Relaxed structures from a DFT study of Ru(cyclo[CCHCHCHCHCH])(chd) adsorbed on Ru/Si-terminated CsCl-type RuSi(110)

They can include metastable forms and reference structures, such as a clean host or a free molecule. Learned potentials proposed many of the starting structures, and made any amorphous part.

A slab (C12H13Ru57Si56), relaxed in rev-vdW-DF2 with the first 56 atoms held:
138
Lattice="14.3579 0 0 -4.786 11.8446 0 0 0 25" pbc="T T F"
Si 3.59 0 6
Si 10.768 0 6
Ru 1.196 0.846 6
Ru 8.375 0.846 6
Si 5.982 1.692 6
Si 13.161 1.692 6
Ru 3.59 2.538 6
Ru 10.768 2.538 6
Si 1.196 3.384 6
Si 8.375 3.384 6
Ru -1.196 4.23 6
Ru 5.982 4.23 6
Si 3.59 5.076 6
Si 10.768 5.076 6
Ru 1.196 5.922 6
Ru 8.375 5.922 6
Si -1.196 6.768 6
Si 5.982 6.768 6
Ru 3.59 7.614 6
Ru 10.768 7.614 6
Si 1.197 8.46 6
Si 8.375 8.46 6
Ru -1.196 9.306 6
Ru 5.982 9.306 6
Si -3.59 10.152 6
Si 3.59 10.152 6
Ru 1.197 10.999 6
Ru 8.375 10.999 6
Si 0 0 8.072
Si 7.179 0 8.072
Ru 4.786 0.846 8.072
Ru 11.965 0.846 8.072
Si 2.393 1.692 8.072
Si 9.572 1.692 8.072
Ru 0 2.538 8.072
Ru 7.179 2.538 8.072
Si 4.786 3.384 8.072
Si 11.965 3.384 8.072
Ru 2.393 4.23 8.072
Ru 9.572 4.23 8.072
Si 0 5.076 8.072
Si 7.179 5.076 8.072
Ru -2.393 5.922 8.072
Ru 4.786 5.922 8.072
Si 2.393 6.768 8.072
Si 9.572 6.768 8.072
Ru 0 7.614 8.072
Ru 7.179 7.614 8.072
Si -2.393 8.46 8.072
Si 4.786 8.46 8.072
Ru 2.393 9.306 8.072
Ru 9.572 9.306 8.072
Si 0 10.152 8.072
Si 7.179 10.152 8.072
Ru -2.393 10.999 8.072
Ru 4.786 10.999 8.072
Ru 1.205 0.846 10.073
Ru 8.378 0.853 10.077
Ru 3.611 2.539 10.074
Ru 10.788 2.541 10.078
Ru 6.005 4.25 10.085
Ru -1.232 4.283 10.133
Ru 1.187 5.945 10.106
Ru 8.412 5.941 10.102
Ru 3.59 7.612 10.083
Ru 10.809 7.604 10.131
Ru -1.155 9.274 10.136
Ru 5.983 9.312 10.074
Ru 1.189 11.004 10.082
Ru 8.372 11.007 10.075
Si 3.591 0.01 10.179
Si 10.761 0.009 10.185
Si 5.983 1.692 10.187
Si 13.156 1.681 10.171
Si 1.209 3.369 10.172
Si 8.376 3.379 10.166
Si 3.599 5.071 10.174
Si 10.756 5.082 10.218
Si 5.975 6.766 10.176
Si 1.208 8.467 10.206
Si 8.376 8.464 10.197
Si -3.612 10.165 10.199
Si 3.59 10.159 10.165
Si -1.189 6.769 10.264
Ru 4.784 0.848 12.127
Ru 11.963 0.839 12.126
Ru -0.012 2.521 12.095
Ru 7.178 2.537 12.115
Ru 2.418 4.203 12.106
Ru 9.552 4.163 12.122
Ru 4.776 5.905 12.125
Ru 7.125 7.605 12.108
Ru 2.421 9.347 12.112
Ru 9.513 9.334 12.147
Ru -2.377 11.025 12.117
Ru 4.768 10.99 12.114
Si 11.949 3.361 12.228
Si 0.041 5.016 12.168
Si 2.447 6.777 12.235
Si -2.405 8.54 12.182
Si 7.139 10.158 12.205
Si 7.182 0.021 12.315
Si 9.543 1.63 12.321
Si 2.393 1.703 12.313
Si 4.799 3.38 12.309
Si 7.138 5.043 12.322
Ru -2.363 5.968 12.314
Ru 0.052 7.564 12.27
Si 4.759 8.45 12.322
Si 0.031 10.179 12.257
Si 9.57 11.831 12.258
Si 9.387 6.605 12.398
Ru 10.58 7.741 14.101
C -1.96 6.774 14.331
C -0.768 7.623 14.416
H -0.919 8.692 14.583
C -1.8 5.405 14.707
H 7.076 8.15 14.657
H 11.68 4.774 14.847
C 0.487 7.064 14.756
H 8.71 10.037 14.876
H 7.764 5.973 15.036
H 1.327 7.733 14.959
C -0.537 4.893 15.121
C 0.588 5.691 15.117
C 8.958 9.03 15.22
H -0.463 3.846 15.424
H 1.556 5.283 15.412
C 7.789 8.111 15.502
C 9.723 6.496 15.746
H 10.08 5.468 15.848
C 8.223 6.657 15.768
C 10.159 8.875 15.943
H -3.528 9.716 16.139
C 10.559 7.536 16.253
H 7.246 8.516 16.376
H 7.861 6.323 16.759
H -2.853 7.336 16.759

A slab (C12H13Ru57Si56), relaxed in rev-vdW-DF2 with the first 56 atoms held:
138
Lattice="14.3579 0 0 -4.786 11.8446 0 0 0 25" pbc="T T F"
Si 3.59 0 6
Si 10.768 0 6
Ru 1.196 0.846 6
Ru 8.375 0.846 6
Si 5.982 1.692 6
Si 13.161 1.692 6
Ru 3.59 2.538 6
Ru 10.768 2.538 6
Si 1.196 3.384 6
Si 8.375 3.384 6
Ru -1.196 4.23 6
Ru 5.982 4.23 6
Si 3.59 5.076 6
Si 10.768 5.076 6
Ru 1.196 5.922 6
Ru 8.375 5.922 6
Si -1.196 6.768 6
Si 5.982 6.768 6
Ru 3.59 7.614 6
Ru 10.768 7.614 6
Si 1.197 8.46 6
Si 8.375 8.46 6
Ru -1.196 9.306 6
Ru 5.982 9.306 6
Si -3.59 10.152 6
Si 3.59 10.152 6
Ru 1.197 10.999 6
Ru 8.375 10.999 6
Si 0 0 8.072
Si 7.179 0 8.072
Ru 4.786 0.846 8.072
Ru 11.965 0.846 8.072
Si 2.393 1.692 8.072
Si 9.572 1.692 8.072
Ru 0 2.538 8.072
Ru 7.179 2.538 8.072
Si 4.786 3.384 8.072
Si 11.965 3.384 8.072
Ru 2.393 4.23 8.072
Ru 9.572 4.23 8.072
Si 0 5.076 8.072
Si 7.179 5.076 8.072
Ru -2.393 5.922 8.072
Ru 4.786 5.922 8.072
Si 2.393 6.768 8.072
Si 9.572 6.768 8.072
Ru 0 7.614 8.072
Ru 7.179 7.614 8.072
Si -2.393 8.46 8.072
Si 4.786 8.46 8.072
Ru 2.393 9.306 8.072
Ru 9.572 9.306 8.072
Si 0 10.152 8.072
Si 7.179 10.152 8.072
Ru -2.393 10.999 8.072
Ru 4.786 10.999 8.072
Ru 1.17 0.874 10.113
Ru 8.387 0.856 10.079
Ru 3.575 2.534 10.085
Ru 10.799 2.509 10.136
Ru 5.974 4.218 10.086
Ru 1.177 5.915 10.095
Ru 8.366 5.92 10.078
Ru 3.579 7.608 10.078
Ru 10.757 7.611 10.07
Ru -1.2 9.304 10.052
Ru 5.98 9.304 10.082
Ru 1.2 11.011 10.084
Ru 8.355 11.009 10.102
Si 3.601 -0.001 10.168
Si 5.98 1.696 10.187
Si 13.157 1.679 10.247
Si 1.195 3.383 10.228
Si 8.364 3.379 10.174
Ru -1.166 4.177 10.152
Si 3.582 5.071 10.179
Si 10.762 5.087 10.194
Si -1.201 6.784 10.177
Si 5.976 6.762 10.181
Si 8.369 8.447 10.172
Si 1.209 8.478 10.17
Si -3.581 10.136 10.165
Si 3.588 10.151 10.172
Si 5.968 11.834 10.201
Ru 4.778 0.854 12.122
Ru 7.179 2.528 12.125
Ru 2.406 4.243 12.14
Ru 9.521 4.227 12.111
Ru 4.775 5.923 12.114
Ru -2.386 5.969 12.104
Ru 7.162 7.608 12.12
Ru 0.02 7.7 12.096
Ru 2.41 9.318 12.12
Ru 9.571 9.279 12.104
Ru -2.357 10.989 12.093
Ru 4.747 10.983 12.118
Ru 11.989 0.786 12.231
Si 2.408 1.703 12.219
Si -2.383 8.483 12.231
Si 7.143 10.099 12.239
Si -4.729 11.763 12.159
Si 9.556 1.675 12.261
Ru -0.039 2.419 12.307
Si 4.816 3.401 12.312
Si 11.858 3.444 12.279
Si 7.14 5.065 12.318
Si 0.106 5.249 12.28
Si 2.424 6.814 12.321
Si 9.569 6.752 12.255
Si 4.777 8.447 12.323
Si 0.057 10.21 12.344
Si 2.363 11.84 12.309
Ru -0.973 4.236 14.094
C -0.756 2.189 14.414
C 12.377 1.392 14.503
H 11.42 1.914 14.551
H -2.305 6.761 14.807
C 12.412 0.053 14.943
C 0.434 1.541 14.853
H 1.357 2.119 14.925
H 10.701 4.651 15.063
H 6.686 11.359 15.086
C 0.444 0.199 15.281
C -1.886 5.867 15.272
H 0.195 6.566 15.336
C 8.845 11.294 15.304
C 11.714 4.669 15.48
C -0.504 5.761 15.578
H 8.862 10.252 15.628
H -3.397 11.59 15.589
H 0.985 4.298 16.136
C -0.094 4.476 16.073
H 11.483 2.873 16.648
C 11.921 3.876 16.753
C -0.943 3.783 17.121
H -0.631 2.732 17.209
H 11.344 4.371 17.557
H -0.753 4.246 18.106

A slab (C12H13Ru57Si56), relaxed in rev-vdW-DF2 with the first 56 atoms held:
138
Lattice="14.3579 0 0 -4.786 11.8446 0 0 0 25" pbc="T T F"
Si 3.59 0 6
Si 10.768 0 6
Ru 1.196 0.846 6
Ru 8.375 0.846 6
Si 5.982 1.692 6
Si 13.161 1.692 6
Ru 3.59 2.538 6
Ru 10.768 2.538 6
Si 1.196 3.384 6
Si 8.375 3.384 6
Ru -1.196 4.23 6
Ru 5.982 4.23 6
Si 3.59 5.076 6
Si 10.768 5.076 6
Ru 1.196 5.922 6
Ru 8.375 5.922 6
Si -1.196 6.768 6
Si 5.982 6.768 6
Ru 3.59 7.614 6
Ru 10.768 7.614 6
Si 1.197 8.46 6
Si 8.375 8.46 6
Ru -1.196 9.306 6
Ru 5.982 9.306 6
Si -3.59 10.152 6
Si 3.59 10.152 6
Ru 1.197 10.999 6
Ru 8.375 10.999 6
Si 0 0 8.072
Si 7.179 0 8.072
Ru 4.786 0.846 8.072
Ru 11.965 0.846 8.072
Si 2.393 1.692 8.072
Si 9.572 1.692 8.072
Ru 0 2.538 8.072
Ru 7.179 2.538 8.072
Si 4.786 3.384 8.072
Si 11.965 3.384 8.072
Ru 2.393 4.23 8.072
Ru 9.572 4.23 8.072
Si 0 5.076 8.072
Si 7.179 5.076 8.072
Ru -2.393 5.922 8.072
Ru 4.786 5.922 8.072
Si 2.393 6.768 8.072
Si 9.572 6.768 8.072
Ru 0 7.614 8.072
Ru 7.179 7.614 8.072
Si -2.393 8.46 8.072
Si 4.786 8.46 8.072
Ru 2.393 9.306 8.072
Ru 9.572 9.306 8.072
Si 0 10.152 8.072
Si 7.179 10.152 8.072
Ru -2.393 10.999 8.072
Ru 4.786 10.999 8.072
Ru 1.185 0.836 10.079
Ru 8.402 0.818 10.113
Ru 3.586 2.526 10.084
Ru 10.788 2.528 10.101
Ru -1.194 4.233 10.082
Ru 5.986 4.232 10.052
Ru 1.207 5.928 10.078
Ru 8.387 5.925 10.07
Ru 3.609 7.622 10.095
Ru 10.778 7.616 10.078
Ru -1.188 9.318 10.085
Ru 1.212 11.002 10.085
Ru 8.346 11.027 10.135
Si 10.773 0.013 10.246
Si 5.971 1.693 10.168
Si 13.176 1.703 10.201
Si 1.198 3.386 10.172
Si 8.368 3.401 10.165
Si 3.578 5.059 10.171
Si 10.775 5.09 10.173
Si -1.19 6.775 10.181
Si 5.988 6.753 10.177
Si 8.383 8.45 10.194
Si 1.205 8.466 10.18
Ru 5.952 9.36 10.152
Si -3.577 10.158 10.174
Si 3.591 10.154 10.228
Si -1.194 11.841 10.187
Ru 4.795 0.838 12.122
Ru 7.144 2.547 12.093
Ru 0.04 2.554 12.118
Ru 2.377 4.219 12.12
Ru 9.574 4.257 12.105
Ru 4.766 5.837 12.097
Ru -2.376 5.929 12.119
Ru 0.011 7.614 12.114
Ru 7.174 7.568 12.104
Ru 2.381 9.294 12.141
Ru 9.625 9.311 12.111
Ru -2.392 11.009 12.124
Ru 11.941 0.907 12.228
Si 9.515 1.773 12.16
Si 12.001 3.439 12.239
Si 7.17 5.054 12.23
Si 2.379 11.835 12.219
Si 0.018 0.017 12.26
Si 2.424 1.697 12.309
Si 4.73 3.327 12.344
Si 0.01 5.089 12.323
Si 2.363 6.723 12.32
Si 9.576 6.785 12.254
Si 4.682 8.289 12.281
Si -2.353 8.472 12.318
Si -0.03 10.136 12.312
Si 7.288 10.095 12.278
Ru 4.827 11.118 12.306
Ru 5.767 9.305 14.093
C 5.547 11.352 14.414
C 11.555 0.307 14.503
H 7.728 11.631 14.546
H 7.113 6.784 14.805
C 9.142 0.153 14.856
H 3.433 11.418 14.926
C 11.52 1.643 14.95
H 8.461 8.898 15.043
H 12.46 2.182 15.092
C 9.131 1.494 15.287
C 10.301 2.244 15.313
H 4.617 6.974 15.349
C 6.694 7.678 15.268
C 7.45 8.88 15.467
H 8.186 1.946 15.596
H 10.285 3.285 15.64
C 5.314 7.781 15.583
C 4.905 9.067 16.078
H 3.825 9.241 16.147
H 7.687 10.678 16.63
C 7.25 9.675 16.74
C 5.759 9.768 17.116
H 5.445 10.819 17.198
H 7.832 9.182 17.542
H 5.575 9.312 18.106

A slab (C12H13Ru57Si56), relaxed in rev-vdW-DF2 with the first 56 atoms held:
138
Lattice="14.3579 0 0 -4.786 11.8446 0 0 0 25" pbc="T T F"
Si 3.59 0 6
Si 10.768 0 6
Ru 1.196 0.846 6
Ru 8.375 0.846 6
Si 5.982 1.692 6
Si 13.161 1.692 6
Ru 3.59 2.538 6
Ru 10.768 2.538 6
Si 1.196 3.384 6
Si 8.375 3.384 6
Ru -1.196 4.23 6
Ru 5.982 4.23 6
Si 3.59 5.076 6
Si 10.768 5.076 6
Ru 1.196 5.922 6
Ru 8.375 5.922 6
Si -1.196 6.768 6
Si 5.982 6.768 6
Ru 3.59 7.614 6
Ru 10.768 7.614 6
Si 1.197 8.46 6
Si 8.375 8.46 6
Ru -1.196 9.306 6
Ru 5.982 9.306 6
Si -3.59 10.152 6
Si 3.59 10.152 6
Ru 1.197 10.999 6
Ru 8.375 10.999 6
Si 0 0 8.072
Si 7.179 0 8.072
Ru 4.786 0.846 8.072
Ru 11.965 0.846 8.072
Si 2.393 1.692 8.072
Si 9.572 1.692 8.072
Ru 0 2.538 8.072
Ru 7.179 2.538 8.072
Si 4.786 3.384 8.072
Si 11.965 3.384 8.072
Ru 2.393 4.23 8.072
Ru 9.572 4.23 8.072
Si 0 5.076 8.072
Si 7.179 5.076 8.072
Ru -2.393 5.922 8.072
Ru 4.786 5.922 8.072
Si 2.393 6.768 8.072
Si 9.572 6.768 8.072
Ru 0 7.614 8.072
Ru 7.179 7.614 8.072
Si -2.393 8.46 8.072
Si 4.786 8.46 8.072
Ru 2.393 9.306 8.072
Ru 9.572 9.306 8.072
Si 0 10.152 8.072
Si 7.179 10.152 8.072
Ru -2.393 10.999 8.072
Ru 4.786 10.999 8.072
Ru 1.187 0.85 10.082
Ru 8.371 0.857 10.073
Ru 3.591 2.546 10.078
Ru 10.778 2.534 10.066
Ru -1.176 4.231 10.074
Ru 5.996 4.234 10.082
Ru 1.215 5.94 10.085
Ru 8.345 5.966 10.124
Ru 3.616 7.629 10.096
Ru 10.762 7.634 10.1
Ru -1.197 9.306 10.081
Ru 1.195 11.007 10.07
Ru 8.402 10.964 10.133
Si 3.591 0.009 10.167
Si 10.761 0.008 10.188
Si 5.977 1.698 10.182
Si 13.171 1.703 10.171
Si 1.201 3.388 10.189
Si 8.37 3.373 10.166
Si 3.594 5.077 10.175
Si 10.783 5.056 10.169
Si -1.188 6.763 10.174
Si 5.976 6.768 10.218
Si 1.181 8.454 10.17
Ru 6.026 9.269 10.155
Si -3.579 10.165 10.201
Si 3.58 10.156 10.178
Si 8.385 8.466 10.257
Ru 4.769 0.846 12.115
Ru 11.992 0.884 12.108
Ru 0.001 2.547 12.127
Ru 7.173 2.534 12.121
Ru 2.398 4.24 12.117
Ru 9.562 4.201 12.091
Ru -2.372 5.898 12.104
Ru 4.774 5.888 12.13
Si 9.624 6.697 12.145
Ru -0.018 7.602 12.126
Ru 2.325 9.298 12.091
Ru -2.367 11.043 12.112
Ru 4.729 11.033 12.097
Si 7.129 0.001 12.226
Si 9.573 1.688 12.246
Si 7.162 5.052 12.23
Si -2.344 8.478 12.233
Ru 9.621 9.261 12.243
Si 0.016 0.018 12.268
Si 2.391 1.717 12.314
Si 4.764 3.345 12.314
Si 11.967 3.402 12.314
Si 0.015 5.078 12.306
Si 2.356 6.75 12.324
Ru 7.269 7.631 12.318
Si 4.644 8.387 12.299
Si -0.028 10.152 12.332
Si 7.122 10.284 12.313
Ru 5.913 9.228 14.141
C 7.739 8.314 14.355
C 8.931 9.163 14.453
H 2.994 9.597 14.633
H 8.789 10.236 14.601
H 4.351 11.675 14.7
C 7.88 6.951 14.766
C 10.168 8.604 14.844
H 6.99 6.336 14.904
H -3.34 9.268 15.017
C 9.134 6.436 15.169
C 10.268 7.235 15.178
C 3.926 9.589 15.212
C 4.691 10.77 15.207
H 9.204 5.388 15.469
H 11.232 6.819 15.476
H 6.693 11.543 15.693
H 3.858 7.543 15.808
C 6.005 10.699 15.774
C 4.012 8.53 16.279
C 6.364 9.454 16.342
H 7.398 9.338 16.675
C 5.353 8.572 17.038
H 3.16 8.661 16.971
H 5.769 7.559 17.151
H 5.204 8.958 18.064
